Relaxed surfaces of Sr3WO6 (P21/c)

Miller indices refer to the conventional cell with roughly a = 5.8 Å, b = 6.1 Å, c = 10.2 Å, beta = 124.8°. A slab's termination, or an adsorbate's site, needn't be the most stable one. Unless it was free, the lattice is the bulk crystal's, which may come from another functional.

A (001) slab (24 O, 12 Sr and 4 W atoms), relaxed in r2SCAN with the first 18 atoms held:
40
Lattice="5.8156 0 0 0 6.0592 0 0 0 30.8383" pbc="T T F"
Sr 5.718 2.722 12.115
Sr 2.974 5.752 12.199
O 0.578 0.287 12.439
O 4.833 4.476 13.701
O 4.238 1.051 13.873
W 5.797 0 14.244
Sr 2.889 3.03 14.244
O 1.54 5.009 14.616
O 0.945 1.584 14.788
O 5.2 5.772 16.05
Sr 2.804 0.307 16.29
Sr 0.06 3.337 16.374
O 3.479 2.742 16.614
O 1.919 4.613 17.876
O 1.324 1.979 18.048
Sr 5.791 0 18.419
W 2.883 3.03 18.419
O 4.442 4.08 18.791
O 5.235 5.738 7.776
Sr 3.041 0.302 8.123
Sr 5.651 3.451 8.148
O 3.315 2.758 8.206
O 1.963 4.699 9.591
O 1.191 2.105 9.749
W 2.83 3.043 10.036
Sr 0.014 0.031 10.053
O 4.476 4.02 10.372
O 3.758 1.37 10.48
O 2.334 3.293 11.892
O 3.869 1.418 18.9
O 2.364 3.216 20.271
Sr 5.636 2.84 20.532
Sr 2.97 5.689 20.537
O 0.672 0.466 20.701
O 4.333 1.162 22.019
O 4.519 4.615 22.253
W 0.014 6.012 22.344
O 1.281 4.665 22.449
Sr 2.768 2.827 22.8
O 0.764 1.053 23.537

A (10-1) slab (24 O, 12 Sr and 4 W atoms), relaxed in r2SCAN:
40
Lattice="6.0592 0 0 0 8.35 0 0 0 26.8203" pbc="T T F"
O 3.567 0.177 7.958
O 0.333 5.938 8.424
O 4.287 4.29 8.504
Sr 5.736 0.044 8.629
O 0.277 2.551 8.724
Sr 2.821 2.221 8.811
Sr 2.848 6.46 8.834
W 5.987 4.316 9.21
O 1.74 4.367 9.925
O 1.691 8.129 10.495
O 4.416 7.595 10.685
O 5.388 4.44 10.944
O 3.481 1.791 11.2
W 3.078 0.003 11.801
Sr 3.114 4.2 11.858
Sr 0.231 6.547 11.986
Sr 5.923 2.164 12.157
O 2.721 6.558 12.495
O 1.635 0.635 13.016
O 4.377 0.33 13.242
O 1.347 3.815 13.578
O 4.664 3.51 13.804
O 5.751 5.936 14.325
Sr 2.893 1.981 14.663
Sr 3.261 5.948 14.834
W 0.048 4.141 15.02
Sr 0.084 8.294 14.962
O 0.451 2.354 15.62
O 2.359 8.054 15.877
O 1.386 4.899 16.135
O 4.72 4.366 16.325
O 4.77 8.128 16.896
W 2.957 8.178 17.611
Sr 5.851 1.924 18.009
Sr 5.877 6.034 17.987
O 3.307 1.594 18.096
Sr 2.706 4.101 18.191
O 1.257 8.205 18.316
O 3.362 6.557 18.397
O 0.538 3.968 18.862

A (001) slab (24 O, 12 Sr and 4 W atoms), relaxed in r2SCAN:
40
Lattice="5.8156 0 0 0 6.0592 0 0 0 32.0158" pbc="T T F"
O 3.475 2.688 7.936
Sr 5.776 3.228 8.071
O 1.758 4.472 9.123
O 1.264 1.921 9.456
W 2.863 2.975 9.658
Sr 0.028 6.044 9.855
O 4.46 4.117 9.981
O 3.923 1.503 10.353
O 2.324 3.375 11.527
Sr 5.722 2.755 11.806
Sr 2.991 5.772 11.84
O 0.587 0.299 12.114
O 4.829 4.496 13.378
O 4.221 1.062 13.563
W 5.789 0.026 13.946
Sr 2.88 3.057 13.878
O 1.531 5.024 14.323
O 0.939 1.624 14.448
O 5.201 5.81 15.751
Sr 2.801 0.343 15.968
Sr 0.063 3.373 16.048
O 3.479 2.78 16.265
O 1.925 4.653 17.568
O 1.333 1.994 17.692
Sr 5.8 0.027 18.138
W 2.891 3.056 18.07
O 4.459 4.092 18.453
O 3.85 1.467 18.638
O 2.277 3.329 19.902
Sr 5.689 2.742 20.176
Sr 2.958 5.785 20.21
O 0.54 0.346 20.488
O 4.756 4.532 21.663
O 4.22 1.088 22.035
Sr 2.836 3.015 22.161
W 0.001 6.005 22.358
O 1.6 4.95 22.56
O 1.106 1.443 22.893
Sr 2.904 0.198 23.945
O 5.204 5.717 24.079

A (010) slab (24 O, 12 Sr and 4 W atoms), relaxed in r2SCAN:
40
Lattice="5.8156 0 0 0.0125 8.35 0 0 0 27.381" pbc="T T F"
O 0.627 4.101 8.153
O 1.291 0.153 8.39
O 3.418 1.705 8.765
Sr 2.837 4.096 8.781
Sr 0.142 6.22 8.963
Sr 5.801 2.157 9.266
O 2.681 6.523 9.283
W 2.8 0.086 9.419
O 4.605 8.061 9.999
O 4.764 4.656 10.623
O 2.083 0.445 11.032
O 1.605 3.841 11.083
O 5.246 2.344 11.844
Sr 3.004 6.061 11.865
Sr 5.736 0.02 12.135
W 0.008 4.148 12.114
O 0.571 6.007 12.342
Sr 2.851 2.221 12.611
O 4.286 4.503 13.273
O 3.913 7.807 13.642
O 0.999 3.632 13.739
O 1.372 0.328 14.108
Sr 5.765 6.396 14.77
O 3.473 1.832 15.039
Sr 2.834 4.195 15.246
W 2.922 8.323 15.267
Sr 0.09 1.886 15.516
O 2.344 6.519 15.537
O 4.997 4.62 16.349
O 4.519 8.016 16.298
O 1.85 0.481 16.758
O 1.691 3.887 17.382
W 5.714 4.261 17.962
O 5.583 2.348 18.098
Sr 2.9 6.332 18.115
Sr 3.043 2.045 18.418
O 0.517 5.88 18.616
Sr 5.751 8.271 18.6
O 4.205 4.328 18.991
O 3.541 8.276 19.228

A (10-2) slab (36 O, 18 Sr and 6 W atoms), relaxed in r2SCAN with the first 22 atoms held:
60
Lattice="6.0592 0 0 0 10.1685 0 0 0 29.7267" pbc="T T F"
Sr 0 3.319 12.476
Sr 3.03 8.403 12.476
O 5.772 1.036 13.343
O 3.317 6.121 13.343
Sr 3.337 1.688 13.713
Sr 5.752 6.772 13.713
O 1.979 3.784 13.795
O 1.051 8.868 13.795
O 4.613 3.982 14.382
O 4.476 9.066 14.382
W 3.03 4.978 14.863
W 0 10.063 14.863
O 1.584 0.891 15.344
O 1.446 5.975 15.344
O 5.009 1.089 15.931
O 4.08 6.173 15.931
Sr 0.307 3.185 16.014
Sr 2.722 8.269 16.014
O 2.742 3.836 16.384
O 0.287 8.92 16.384
Sr 3.03 1.554 17.251
Sr 0 6.638 17.251
Sr 5.771 0.34 8.127
O 3.991 2.116 8.431
O 5.739 8.18 8.689
O 1.889 0.316 9.001
O 1.093 5.769 8.982
Sr 3.182 8.232 9.065
Sr 5.575 3.848 9.161
O 4.401 5.972 9.478
O 4.396 0.121 9.977
W 3.037 1.542 9.991
W 6.03 6.837 10.004
O 1.516 2.715 10.136
O 1.585 7.727 10.721
O 4.09 2.869 10.979
Sr 2.665 5.018 11.062
O 0.192 5.421 11.414
O 5.065 7.81 11.368
Sr 0.298 9.891 11.394
O 2.567 0.684 11.661
O 5.596 4.189 18.065
Sr 3.327 5.15 18.333
O 3.222 9.62 18.313
O 2.036 7.231 18.359
O 1.061 2.004 18.748
Sr 5.695 10.023 18.665
O 4.615 7.314 19.005
O 4.545 2.158 19.591
W 0.007 3.33 19.736
O 1.366 4.752 19.75
W 3 8.204 19.722
O 1.371 9.069 20.249
Sr 2.546 1.025 20.566
O 4.919 4.556 20.725
Sr 0.153 6.809 20.662
O 4.123 9.272 20.744
O 2.709 6.861 21.038
O 0.961 2.757 21.296
Sr 2.742 4.533 21.6

A (001) slab (36 O, 18 Sr and 6 W atoms), relaxed in r2SCAN with the first 25 atoms held:
60
Lattice="5.8156 0 0 0 6.0592 0 0 0 39.1882" pbc="T T F"
O 1.54 5.009 14.616
O 0.945 1.584 14.788
O 5.2 5.772 16.05
Sr 2.804 0.307 16.29
Sr 0.06 3.337 16.374
O 3.479 2.742 16.614
O 1.919 4.613 17.876
O 1.324 1.979 18.048
Sr 5.791 0 18.419
W 2.883 3.03 18.419
O 4.442 4.08 18.791
O 3.847 1.446 18.963
O 2.286 3.317 20.225
Sr 5.706 2.722 20.465
Sr 2.961 5.752 20.549
O 0.565 0.287 20.789
O 4.82 4.476 22.051
O 4.226 1.051 22.223
W 5.784 0 22.594
Sr 2.877 3.03 22.594
O 1.528 5.009 22.966
O 0.933 1.584 23.138
O 5.188 5.772 24.4
Sr 2.792 0.307 24.64
Sr 0.047 3.337 24.724
O 5.233 5.732 7.766
Sr 3.037 0.294 8.112
Sr 5.643 3.443 8.136
O 3.306 2.753 8.193
O 1.959 4.694 9.588
O 1.183 2.101 9.737
Sr 0.01 0.024 10.043
W 2.824 3.033 10.025
O 4.471 4.012 10.358
O 3.752 1.361 10.461
O 2.334 3.279 11.883
Sr 5.717 2.719 12.098
Sr 2.966 5.732 12.176
O 0.584 0.292 12.43
O 4.83 4.465 13.685
O 4.227 1.051 13.848
W 5.794 0 14.235
Sr 2.889 3.027 14.248
O 3.469 2.78 24.95
O 1.3 1.981 26.35
O 1.905 4.614 26.351
Sr 5.766 0.022 26.708
W 2.871 2.967 26.791
O 3.824 1.355 27.189
O 4.442 4.072 27.183
O 2.383 3.096 28.635
Sr 2.915 5.626 28.833
Sr 5.639 2.852 28.914
O 0.627 0.454 29.03
O 4.298 1.125 30.347
O 4.439 4.584 30.609
O 1.186 4.56 30.68
W 5.77 5.961 30.658
Sr 2.738 2.783 31.136
O 0.73 0.93 31.892

A (11-3) slab (72 O, 36 Sr and 12 W atoms), relaxed in r2SCAN with the first 42 atoms held:
120
Lattice="8.3985 0 0 0.3531 11.8316 0 0 0 33.2426" pbc="T T F"
O 3.932 10.721 13.622
O 0.793 4.083 13.698
O 4.17 5.087 13.903
O 0.494 1.398 14.097
O 8.272 7.235 14.261
O 6.761 3.072 14.472
Sr 6.394 5.708 14.979
Sr 2.082 5.851 15.002
W 0.172 2.973 15.141
Sr 4.372 2.973 15.141
O 2.186 8.345 15.124
W 0.349 8.888 15.141
Sr 4.548 8.888 15.141
O 6.91 9.432 15.158
Sr 6.661 0.094 15.279
Sr 2.349 0.237 15.303
O 1.982 2.873 15.809
O 0.824 10.542 16.02
O 8.249 4.547 16.185
O 4.573 0.858 16.378
O 7.95 1.862 16.583
O 5.164 7.056 16.659
O 8.542 8.06 16.864
O 4.865 4.371 17.058
O 4.245 10.208 17.223
O 2.734 6.045 17.433
Sr 2.367 8.681 17.94
Sr 6.453 8.824 17.963
Sr 0.168 0.029 18.102
W 4.367 0.029 18.102
O 2.53 0.573 18.119
Sr 0.344 5.945 18.102
W 4.544 5.945 18.102
O 6.558 11.317 18.085
Sr 2.634 3.067 18.24
Sr 6.72 3.209 18.264
O 6.354 5.846 18.77
O 4.842 1.683 18.981
O 4.222 7.52 19.146
O 0.546 3.83 19.34
O 3.923 4.835 19.544
O 1.137 10.028 19.62
O 0.443 7.514 8.223
O 4.322 11.332 8.211
O 4.303 5.351 8.255
O 8.121 1.623 8.364
O 6.86 9.213 8.72
Sr 4.179 3.161 8.924
Sr 4.419 9.126 8.901
Sr 6.488 11.76 8.986
Sr 1.924 0.117 9.096
Sr 6.349 5.923 9.253
Sr 2.436 6.196 9.325
W 8.536 8.808 9.426
O 6.532 3.434 9.52
O 1.852 2.632 9.556
W 8.357 2.944 9.582
O 0.342 4.791 9.706
O 2.064 8.909 9.701
O 8.602 10.693 9.899
O 4.548 7.055 10.612
O 4.815 1.152 10.745
O 8.037 7.883 10.893
O 4.834 10.226 11.116
O 3.913 4.36 11.215
O 8.204 2.257 11.255
O 2.4 0.166 11.55
Sr 2.194 2.726 12.132
Sr 5.938 2.939 12.081
O 6.202 5.439 12.102
Sr 8.561 5.836 12.146
W 4.591 11.809 12.134
W 4.351 5.98 12.168
O 2.486 6.467 12.205
Sr 2.705 8.961 12.225
Sr 0.388 11.78 12.17
Sr 6.605 9.071 12.51
O 6.408 11.645 12.802
O 4.828 7.555 13.205
O 3.987 1.566 13.26
O 0.552 9.709 13.386
O 4.517 11.041 19.856
O 8.286 1.363 20.037
O 0.729 7.352 19.983
O 7.06 9.105 20.441
Sr 6.863 11.678 20.732
O 2.23 2.451 21.037
Sr 2.364 11.789 21.017
W 0.365 2.938 21.075
Sr 4.553 3.082 21.097
O 6.912 3.479 21.14
Sr 2.522 6.192 21.11
W 0.478 8.94 21.109
Sr 4.681 8.969 21.072
Sr 7.177 5.979 21.162
O 2.316 8.752 21.693
O 0.803 4.557 22.027
O 4.911 6.661 21.987
O 8.633 10.523 22.126
O 5.078 1.035 22.349
O 8.3 7.766 22.497
O 0.168 1.863 22.63
O 4.866 10.056 23.343
O 2.652 0.009 23.542
O 4.374 4.127 23.536
O 6.583 5.484 23.722
W 4.758 5.974 23.661
O 2.864 6.286 23.686
W 4.579 0.11 23.817
Sr 2.28 2.721 23.918
Sr 6.765 2.995 23.989
Sr 2.792 8.801 24.147
Sr 0.537 5.756 24.318
Sr 6.98 8.989 24.257
Sr 0.65 11.623 24.341
O 6.608 11.536 24.523
O 4.994 7.295 24.879
O 4.273 1.404 25.019
O 0.413 3.567 24.988
O 0.747 9.417 25.032

A (10-1) slab (36 O, 18 Sr and 6 W atoms), relaxed in r2SCAN with the first 26 atoms held:
60
Lattice="6.0592 0 0 0 8.35 0 0 0 32.6359" pbc="T T F"
O 2.742 6.53 12.55
O 1.446 0.529 12.921
O 1.051 3.788 13.305
O 4.08 0.356 13.516
O 4.476 3.615 13.899
O 5.772 5.964 14.27
Sr 2.722 2.028 14.782
W 0 4.158 14.864
Sr 3.337 6.287 14.946
Sr 0 8.333 14.864
O 0.287 2.351 15.458
O 1.584 4.7 15.829
O 1.979 7.959 16.212
O 5.009 4.527 16.423
O 4.613 7.786 16.807
O 3.317 1.785 17.178
Sr 0.307 6.199 17.69
Sr 3.03 4.153 17.772
W 3.03 8.328 17.772
Sr 5.752 2.108 17.854
O 2.742 6.522 18.366
O 1.446 0.521 18.737
O 1.051 3.78 19.12
O 4.08 0.347 19.331
O 4.476 3.606 19.715
O 5.772 5.955 20.086
O 3.573 0.107 8.025
O 4.264 4.186 8.409
O 0.267 5.889 8.417
Sr 5.738 8.337 8.695
O 0.268 2.477 8.789
Sr 2.824 6.364 8.787
Sr 2.801 2.14 8.896
W 5.929 4.253 9.193
O 1.669 4.378 9.958
O 1.786 7.984 10.466
O 5.244 4.389 10.881
O 4.559 7.763 10.898
O 3.36 1.792 11.308
Sr 3.024 4.18 11.941
Sr 0.306 6.379 11.932
W 3.019 8.323 11.88
Sr 5.743 2.081 12.14
Sr 2.714 2.055 20.496
Sr 3.336 6.107 20.703
Sr 6.054 8.306 20.695
W 6.048 4.163 20.756
O 0.331 2.344 21.327
O 1.529 4.722 21.737
O 2.215 8.097 21.755
O 4.815 4.502 22.169
O 4.699 8.107 22.678
W 2.899 8.233 23.443
Sr 5.831 1.995 23.74
O 3.298 1.659 23.847
Sr 5.854 6.122 23.849
Sr 2.708 4.149 23.94
O 3.296 6.597 24.219
O 1.234 8.299 24.227
O 0.544 4.029 24.611

A (11-1) slab (60 O, 30 Sr and 10 W atoms), relaxed in r2SCAN with the first 40 atoms held:
100
Lattice="8.35 0 0 -0.0087 8.3985 0 0 0 35.2136" pbc="T T F"
O 5.964 7.85 13.672
O 0.529 5.665 13.898
O 3.788 6.216 13.901
O 1.793 3.236 14.07
Sr 4.162 3.855 14.299
W 8.337 3.855 14.299
W 4.158 8.054 14.299
Sr 8.333 8.054 14.299
O 6.53 4.473 14.528
O 4.535 1.493 14.696
O 7.794 2.044 14.7
O 2.351 8.258 14.926
Sr 2.028 6.033 16.125
O 4.7 7.58 16.091
Sr 2.116 1.947 16.243
O 0.356 4.177 16.151
Sr 6.207 1.391 16.551
O 7.959 7.56 16.642
O 3.615 4.157 16.702
Sr 6.287 5.703 16.668
O 5.964 3.479 17.867
O 0.529 1.294 18.094
O 3.788 1.845 18.097
O 1.785 7.263 18.265
W 4.158 3.683 18.495
Sr 8.333 3.683 18.495
Sr 4.153 7.882 18.495
W 8.328 7.882 18.495
O 6.53 0.102 18.724
O 4.527 5.52 18.892
O 7.786 6.071 18.895
O 2.351 3.886 19.122
Sr 2.028 1.662 20.321
O 4.7 3.208 20.287
O 0.347 8.204 20.347
Sr 2.108 5.974 20.439
Sr 6.199 5.418 20.746
O 7.959 3.188 20.838
Sr 6.287 1.332 20.864
O 3.606 8.184 20.898
O 0.63 4.424 7.757
O 4.657 7.93 7.832
Sr 2.106 6.244 7.891
Sr 2.077 2.603 7.992
Sr 6.113 1.445 8.203
O 3.723 4.467 8.242
O 7.943 7.999 8.215
Sr 6.174 6.129 8.288
O 5.983 3.725 9.375
O 0.582 1.638 9.708
O 3.793 2.16 9.685
O 1.759 7.524 9.897
Sr 8.282 4.052 10.013
W 4.222 4.005 10.059
Sr 4.098 8.209 10.134
W 8.322 8.218 10.066
O 6.514 0.464 10.343
O 7.708 6.419 10.438
O 4.595 5.844 10.459
O 2.361 4.23 10.601
O 0.337 0.141 11.948
Sr 1.998 2.027 11.904
O 4.725 3.557 11.878
Sr 2.1 6.273 12.058
O 7.985 3.545 12.427
Sr 6.221 5.768 12.359
O 3.588 0.137 12.518
Sr 6.308 1.676 12.471
O 5.956 7.445 22.111
O 0.447 5.315 22.35
O 3.784 5.867 22.3
O 1.803 2.868 22.462
Sr 4.113 3.518 22.594
W 0.029 3.479 22.717
W 4.163 7.727 22.722
Sr 8.324 7.709 22.662
O 7.826 1.634 22.938
O 6.48 3.982 23.037
O 4.561 1.164 23.059
O 2.295 7.907 23.29
O 4.539 7.271 24.543
O 0.326 3.643 24.595
Sr 2.147 1.49 24.713
Sr 6.378 1.613 24.848
Sr 2.24 5.849 24.761
O 3.433 3.688 24.93
Sr 6.372 5.494 24.969
O 7.452 7.729 24.976
O 0.152 1.264 26.34
O 4.255 1.638 26.29
O 0.153 5.873 26.405
W 4.151 3.529 26.618
O 6.058 3.49 26.643
W 0.026 7.775 26.578
O 1.917 7.768 26.559
O 4.307 5.398 26.667
Sr 4.318 7.764 27.048
Sr 0.218 3.555 27.108
O 2.795 3.404 27.78
O 7.17 7.793 27.882

A (010) slab (36 O, 18 Sr and 6 W atoms), relaxed in r2SCAN with the first 24 atoms held:
60
Lattice="5.8156 0 0 0.0125 8.35 0 0 0 33.4402" pbc="T T F"
O 4.263 4.547 13.226
O 3.884 7.806 13.622
O 0.97 3.631 13.759
O 1.349 0.372 14.155
O 3.504 1.806 14.918
Sr 5.743 6.305 14.898
W 2.908 0 15.205
Sr 2.914 4.175 15.205
Sr 0.085 2.045 15.512
O 2.324 6.544 15.493
O 4.479 7.978 16.256
O 4.858 4.719 16.651
O 1.944 0.544 16.789
O 1.565 3.803 17.184
O 5.225 2.369 17.948
Sr 2.999 6.22 17.928
Sr 0 0 18.235
W 0.006 4.175 18.235
Sr 2.829 2.13 18.542
O 0.603 5.981 18.522
O 4.263 4.547 19.286
O 3.884 7.806 19.681
O 0.97 3.631 19.818
O 1.349 0.372 20.214
O 0.619 4.126 8.151
O 1.276 0.185 8.405
O 3.415 1.726 8.783
Sr 2.831 4.12 8.759
Sr 0.127 6.252 8.951
O 2.693 6.547 9.236
Sr 5.794 2.184 9.287
W 2.794 0.102 9.423
O 4.588 8.076 10.04
O 4.78 4.683 10.612
O 2.065 0.432 11.04
O 1.613 3.883 11.077
O 5.262 2.369 11.839
Sr 3.003 6.098 11.846
W 0.014 4.185 12.112
Sr 5.734 0.031 12.194
O 0.583 6.017 12.385
Sr 2.851 2.257 12.55
Sr 5.765 6.432 20.89
O 3.484 1.842 21.055
Sr 2.833 4.206 21.246
W 2.916 0.01 21.328
Sr 0.089 1.923 21.594
O 2.361 6.544 21.601
O 4.979 4.607 22.4
O 4.527 8.058 22.363
O 1.866 0.508 22.828
O 1.674 3.901 23.4
W 5.708 4.277 24.017
O 5.594 2.372 24.204
Sr 2.893 6.359 24.154
Sr 3.028 2.077 24.489
O 0.513 5.901 24.657
Sr 5.745 8.295 24.682
O 4.19 4.36 25.036
O 3.533 8.301 25.29
